Relaxed structures: Fm-3m NaF(100) on R3m InGaZnO4(11-20)

10 cells of NaF(100) on 2 of InGaZnO4(11-20), with [010] along [1-10-1]; the film is strained by −0.8% and −4.0% in the plane and +1.0% along its normal. The learned potential PET-MAD placed the film on the substrate, for up to three pairs of terminations. DFT then relaxed up to 6 Å on each side of the interface, with the rest of the substrate held and the rest of the film rigid, and the same atoms of each slab alone.

The interface (80 F, 22 Ga, 22 In, 80 Na, 88 O and 22 Zn atoms), relaxed in r2SCAN+rVV10:
314
Lattice="1.911 8.5737 0 -11.4659 0 0 0 0 50.4" pbc="T T F"
O -7.577 4.18 7.675
O -1.844 4.18 7.675
O -7.63 7.833 7.705
O -1.897 7.833 7.705
O -5.42 2.14 7.786
O 0.313 2.14 7.786
O -9.683 5.733 7.818
O -3.95 5.733 7.818
In -9.531 3.436 7.933
In -3.798 3.436 7.933
Ga -7.837 6.018 7.947
Ga -2.104 6.018 7.947
Zn -11.1 0.28 8.044
Zn -5.367 0.28 8.044
O -8.553 2 9.346
O -2.82 2 9.346
In -6.665 3.05 9.347
In -0.932 3.05 9.347
O -4.706 8.067 9.314
O 1.027 8.067 9.314
Zn -6.638 8.566 9.328
Zn -0.905 8.566 9.328
Ga -4.809 6.088 9.428
Ga 0.924 6.088 9.428
O -6.696 6.097 9.491
O -0.963 6.097 9.491
O -4.853 4.138 9.66
O 0.88 4.138 9.66
O -7.597 8.072 11.04
O -1.864 8.072 11.04
O -5.755 1.94 11.076
O -0.022 1.94 11.076
In -9.554 2.963 11.103
In -3.821 2.963 11.103
O -7.678 4.095 11.07
O -1.945 4.095 11.07
Ga -7.65 6.053 11.107
Ga -1.917 6.053 11.107
O -9.55 6.177 11.085
O -3.817 6.177 11.085
Zn -9.534 8.552 11.096
Zn -3.801 8.552 11.096
Zn -8.599 0.006 12.732
Zn -2.867 0.006 12.732
O -8.599 1.974 12.732
O -2.867 1.974 12.732
In -6.688 3.033 12.732
In -0.956 3.033 12.732
O -10.51 4.107 12.732
O -4.777 4.107 12.732
O -6.688 6.074 12.732
Ga -4.777 6.055 12.732
O -0.956 6.074 12.732
Ga 0.956 6.055 12.732
O -4.777 8.024 12.732
O 0.956 8.024 12.732
Zn -5.733 0.006 14.387
Zn 0 0.006 14.387
O -5.733 1.974 14.387
O 0 1.974 14.387
In -9.555 3.033 14.387
In -3.822 3.033 14.387
O -7.644 4.107 14.387
O -1.911 4.107 14.387
O -9.555 6.074 14.387
Ga -7.644 6.055 14.387
O -3.822 6.074 14.387
Ga -1.911 6.055 14.387
O -7.644 8.024 14.387
O -1.911 8.024 14.387
Zn -8.599 0.006 16.042
Zn -2.867 0.006 16.042
O -8.599 1.974 16.042
O -2.867 1.974 16.042
In -6.688 3.033 16.042
In -0.956 3.033 16.042
O -10.51 4.107 16.042
O -4.777 4.107 16.042
O -6.688 6.074 16.042
Ga -4.777 6.055 16.042
O -0.956 6.074 16.042
Ga 0.956 6.055 16.042
O -4.777 8.024 16.042
O 0.956 8.024 16.042
Zn -5.733 0.006 17.697
Zn 0 0.006 17.697
O -5.733 1.974 17.697
O 0 1.974 17.697
In -9.555 3.033 17.697
In -3.822 3.033 17.697
O -7.644 4.107 17.697
O -1.911 4.107 17.697
O -9.555 6.074 17.697
Ga -7.644 6.055 17.697
O -3.822 6.074 17.697
Ga -1.911 6.055 17.697
O -7.644 8.024 17.697
O -1.911 8.024 17.697
Zn -8.599 0.006 19.352
Zn -2.867 0.006 19.352
O -8.599 1.974 19.352
O -2.867 1.974 19.352
In -6.688 3.033 19.352
In -0.956 3.033 19.352
O -10.51 4.107 19.352
O -4.777 4.107 19.352
O -6.688 6.074 19.352
Ga -4.777 6.055 19.352
O -0.956 6.074 19.352
Ga 0.956 6.055 19.352
O -4.777 8.024 19.352
O 0.956 8.024 19.352
Zn -5.665 0.036 20.937
Zn -0.011 0.025 20.974
O -5.706 1.99 20.986
In -9.564 3.01 20.993
In -3.796 3.027 21.007
O -7.672 4.091 20.997
O -1.902 4.082 21.034
Ga -7.675 6.048 20.963
Ga -1.889 6.037 21.008
O -3.792 6.054 20.973
O -9.573 6.152 21.005
O -1.858 8.022 21.044
O -7.659 8.055 20.99
O -0.018 1.981 21.053
O 0.894 4.176 22.521
O -6.666 6.044 22.532
O -4.787 8.065 22.513
Zn -8.534 0.086 22.573
Ga -4.804 6.054 22.579
O -2.788 1.935 22.726
O -8.605 2.058 22.729
In -6.658 3.001 22.7
O -4.755 4.077 22.651
O -0.966 6.039 22.67
Ga 0.948 6.133 22.685
In -0.945 3.095 22.778
O 1.029 8.101 22.759
Zn -0.939 8.529 22.768
Zn -11.021 0.354 23.928
Zn -3.713 8.444 24.105
O -5.618 1.813 24.186
In -9.472 3.523 24.201
O -9.523 5.885 24.241
Ga -2.182 5.99 24.228
Ga -7.647 6.08 24.154
O -4.017 6.222 24.224
O -7.514 7.955 24.208
In -3.885 2.947 24.268
O -7.491 4.186 24.321
O 0.327 2.191 24.385
O -2.085 4.118 24.4
O -1.861 7.833 24.369
F -3.391 1.669 26.184
F -7.006 6.231 26.181
Na -6.562 8.508 26.226
F -4.918 3.862 26.326
Na -4.67 6.057 26.34
Na -1.266 0.95 26.443
Na -5.795 1.789 26.445
F -4.257 8.229 26.395
Na -7.288 4.085 26.532
F -9.599 4.369 26.474
F -2.355 5.835 26.505
Na -9.265 6.702 26.486
F -8.019 2.04 26.613
Na -0.235 5.123 26.559
Na -1.927 7.998 26.571
F -10.661 0.223 26.696
F 0.152 7.327 26.718
Na -10.222 2.304 26.789
Na -2.725 3.694 26.767
F -0.751 3.03 26.972
F -4.704 6.012 28.721
F -5.639 1.748 28.769
Na -5.151 3.88 28.849
F -7.346 4.241 28.805
Na -6.917 6.396 28.805
Na -4.257 8.17 28.76
F -6.446 8.505 28.838
Na -10.577 0.332 28.913
Na -3.439 1.377 28.908
Na -7.88 2.072 28.865
Na -9.585 4.614 28.871
F -0.295 5.162 28.936
Na -2.467 5.682 28.878
F -9.099 6.739 28.865
Na 0.177 7.304 28.909
F -2.045 7.83 28.87
F -1.301 0.871 28.951
F -10.054 2.487 29.022
F -2.979 3.52 28.967
Na -0.769 3.003 29.081
F -4.23 8.148 31.144
F -10.539 0.388 31.217
Na -1.267 0.851 31.227
F -3.467 1.314 31.206
Na -5.658 1.714 31.167
F -7.841 2.121 31.188
Na -10.046 2.535 31.247
Na -2.985 3.459 31.235
F -5.184 3.864 31.168
Na -7.38 4.267 31.172
F -9.571 4.682 31.203
Na -0.3 5.15 31.217
F -2.508 5.603 31.189
Na -4.704 6.01 31.155
F -6.896 6.404 31.159
Na -9.101 6.821 31.187
F 0.167 7.288 31.214
Na -2.029 7.744 31.187
Na -6.43 8.551 31.166
F -0.788 3.002 31.283
Na -10.531 0.423 33.51
F -1.263 0.852 33.51
Na -3.461 1.28 33.51
F -5.658 1.709 33.51
Na -7.856 2.138 33.51
F -10.054 2.567 33.51
Na -0.785 2.995 33.51
F -2.983 3.424 33.51
Na -5.181 3.853 33.51
F -7.378 4.281 33.51
Na -9.576 4.71 33.51
F -0.308 5.139 33.51
Na -2.505 5.567 33.51
F -4.703 5.996 33.51
Na -6.901 6.425 33.51
F -9.098 6.853 33.51
Na 0.17 7.282 33.51
F -2.028 7.711 33.51
Na -4.225 8.139 33.51
F -6.423 8.568 33.51
F -10.531 0.423 35.806
Na -1.263 0.852 35.806
F -3.461 1.28 35.806
Na -5.658 1.709 35.806
F -7.856 2.138 35.806
Na -10.054 2.567 35.806
F -0.785 2.995 35.806
Na -2.983 3.424 35.806
F -5.181 3.853 35.806
Na -7.378 4.281 35.806
F -9.576 4.71 35.806
Na -0.308 5.139 35.806
F -2.505 5.567 35.806
Na -4.703 5.996 35.806
F -6.901 6.425 35.806
Na -9.098 6.853 35.806
F 0.17 7.282 35.806
Na -2.028 7.711 35.806
F -4.225 8.139 35.806
Na -6.423 8.568 35.806
Na -10.531 0.423 38.102
F -1.263 0.852 38.102
Na -3.461 1.28 38.102
F -5.658 1.709 38.102
Na -7.856 2.138 38.102
F -10.054 2.567 38.102
Na -0.785 2.995 38.102
F -2.983 3.424 38.102
Na -5.181 3.853 38.102
F -7.378 4.281 38.102
Na -9.576 4.71 38.102
F -0.308 5.139 38.102
Na -2.505 5.567 38.102
F -4.703 5.996 38.102
Na -6.901 6.425 38.102
F -9.098 6.853 38.102
Na 0.17 7.282 38.102
F -2.028 7.711 38.102
Na -4.225 8.139 38.102
F -6.423 8.568 38.102
F -10.525 0.427 40.407
Na -1.257 0.855 40.415
F -3.454 1.285 40.407
Na -5.652 1.712 40.415
F -7.85 2.142 40.407
Na -10.048 2.57 40.415
F -0.779 2.999 40.407
Na -2.977 3.427 40.415
F -5.174 3.857 40.407
Na -7.372 4.284 40.415
F -9.569 4.714 40.407
Na -0.302 5.142 40.415
F -2.499 5.572 40.407
Na -4.697 5.999 40.415
F -6.894 6.429 40.407
Na -9.092 6.856 40.415
F 0.177 7.286 40.407
Na -2.022 7.714 40.415
F -4.219 8.144 40.407
Na -6.417 8.571 40.415
Na -10.531 0.422 42.706
F -1.262 0.852 42.747
Na -3.46 1.279 42.706
F -5.657 1.709 42.747
Na -7.856 2.136 42.706
F -10.053 2.566 42.747
Na -0.785 2.994 42.706
F -2.982 3.424 42.747
Na -5.18 3.851 42.706
F -7.377 4.281 42.747
Na -9.576 4.709 42.706
F -0.307 5.138 42.747
Na -2.505 5.566 42.706
F -4.702 5.996 42.747
Na -6.9 6.423 42.706
F -9.097 6.853 42.747
Na 0.171 7.281 42.706
F -2.026 7.71 42.747
Na -4.225 8.138 42.706
F -6.422 8.568 42.747

The strained slab of Fm-3m NaF(100) alone (80 F and 80 Na atoms), relaxed in r2SCAN+rVV10:
160
Lattice="1.911 8.5737 0 -11.4659 0 0 0 0 30.24" pbc="T T F"
F -10.528 0.416 7.04
F -3.457 1.272 7.041
F -7.853 2.13 7.04
F -0.783 2.987 7.041
F -5.178 3.845 7.04
F -9.573 4.703 7.04
F -2.502 5.559 7.04
F -6.898 6.417 7.039
F 0.173 7.274 7.041
F -4.222 8.132 7.04
Na -1.259 0.844 7.058
Na -5.655 1.701 7.057
Na -10.051 2.559 7.057
Na -2.98 3.416 7.057
Na -7.375 4.273 7.054
Na -0.304 5.13 7.058
Na -4.699 5.988 7.055
Na -9.095 6.846 7.056
Na -2.025 7.703 7.056
Na -6.42 8.56 7.056
Na -10.529 0.417 9.358
F -1.261 0.844 9.362
Na -3.459 1.273 9.358
F -5.656 1.702 9.362
Na -7.853 2.13 9.357
F -10.052 2.56 9.362
Na -0.784 2.988 9.358
F -2.981 3.417 9.362
Na -5.18 3.845 9.358
F -7.377 4.274 9.361
Na -9.574 4.704 9.357
F -0.306 5.131 9.362
Na -2.504 5.56 9.357
F -4.701 5.989 9.361
Na -6.899 6.417 9.356
F -9.096 6.847 9.361
Na 0.17 7.275 9.356
F -2.026 7.703 9.362
Na -4.224 8.132 9.358
F -6.421 8.561 9.361
F -10.529 0.417 11.671
Na -1.261 0.844 11.671
F -3.459 1.274 11.672
Na -5.656 1.703 11.672
F -7.854 2.132 11.671
Na -10.052 2.561 11.671
F -0.784 2.989 11.671
Na -2.981 3.418 11.672
F -5.179 3.846 11.671
Na -7.376 4.275 11.671
F -9.574 4.704 11.671
Na -0.306 5.132 11.671
F -2.503 5.561 11.671
Na -4.701 5.99 11.671
F -6.899 6.418 11.671
Na -9.097 6.848 11.671
F 0.172 7.276 11.671
Na -2.026 7.704 11.672
F -4.223 8.133 11.671
Na -6.421 8.562 11.671
Na -10.529 0.417 13.981
F -1.261 0.846 13.981
Na -3.459 1.274 13.981
F -5.656 1.703 13.981
Na -7.854 2.132 13.981
F -10.051 2.561 13.981
Na -0.783 2.989 13.981
F -2.981 3.418 13.981
Na -5.178 3.847 13.981
F -7.376 4.275 13.981
Na -9.574 4.704 13.981
F -0.305 5.133 13.981
Na -2.503 5.561 13.981
F -4.701 5.99 13.981
Na -6.898 6.419 13.981
F -9.096 6.847 13.981
Na 0.172 7.276 13.981
F -2.025 7.705 13.981
Na -4.223 8.133 13.981
F -6.421 8.562 13.981
F -10.529 0.417 16.277
Na -1.261 0.846 16.277
F -3.459 1.274 16.277
Na -5.656 1.703 16.277
F -7.854 2.132 16.277
Na -10.051 2.561 16.277
F -0.783 2.989 16.277
Na -2.981 3.418 16.277
F -5.178 3.847 16.277
Na -7.376 4.275 16.277
F -9.574 4.704 16.277
Na -0.305 5.133 16.277
F -2.503 5.561 16.277
Na -4.701 5.99 16.277
F -6.898 6.419 16.277
Na -9.096 6.847 16.277
F 0.172 7.276 16.277
Na -2.025 7.705 16.277
F -4.223 8.133 16.277
Na -6.421 8.562 16.277
Na -10.529 0.417 18.573
F -1.261 0.846 18.573
Na -3.459 1.274 18.573
F -5.656 1.703 18.573
Na -7.854 2.132 18.573
F -10.051 2.561 18.573
Na -0.783 2.989 18.573
F -2.981 3.418 18.573
Na -5.178 3.847 18.573
F -7.376 4.275 18.573
Na -9.574 4.704 18.573
F -0.305 5.133 18.573
Na -2.503 5.561 18.573
F -4.701 5.99 18.573
Na -6.898 6.419 18.573
F -9.096 6.847 18.573
Na 0.172 7.276 18.573
F -2.025 7.705 18.573
Na -4.223 8.133 18.573
F -6.421 8.562 18.573
F -10.523 0.421 20.878
Na -1.255 0.849 20.886
F -3.452 1.279 20.878
Na -5.65 1.706 20.886
F -7.847 2.136 20.878
Na -10.045 2.564 20.886
F -0.777 2.994 20.878
Na -2.975 3.421 20.886
F -5.172 3.851 20.878
Na -7.37 4.278 20.886
F -9.567 4.708 20.878
Na -0.299 5.136 20.886
F -2.497 5.566 20.878
Na -4.695 5.993 20.886
F -6.892 6.423 20.878
Na -9.09 6.851 20.886
F 0.179 7.28 20.878
Na -2.019 7.708 20.886
F -4.216 8.138 20.878
Na -6.415 8.565 20.886
Na -10.529 0.416 23.177
F -1.26 0.846 23.218
Na -3.458 1.273 23.177
F -5.655 1.703 23.218
Na -7.853 2.131 23.177
F -10.05 2.56 23.218
Na -0.783 2.988 23.177
F -2.98 3.418 23.218
Na -5.178 3.845 23.177
F -7.375 4.275 23.218
Na -9.573 4.703 23.177
F -0.304 5.132 23.218
Na -2.503 5.56 23.177
F -4.7 5.99 23.218
Na -6.898 6.417 23.177
F -9.095 6.847 23.218
Na 0.173 7.275 23.177
F -2.024 7.705 23.218
Na -4.223 8.132 23.177
F -6.42 8.562 23.218
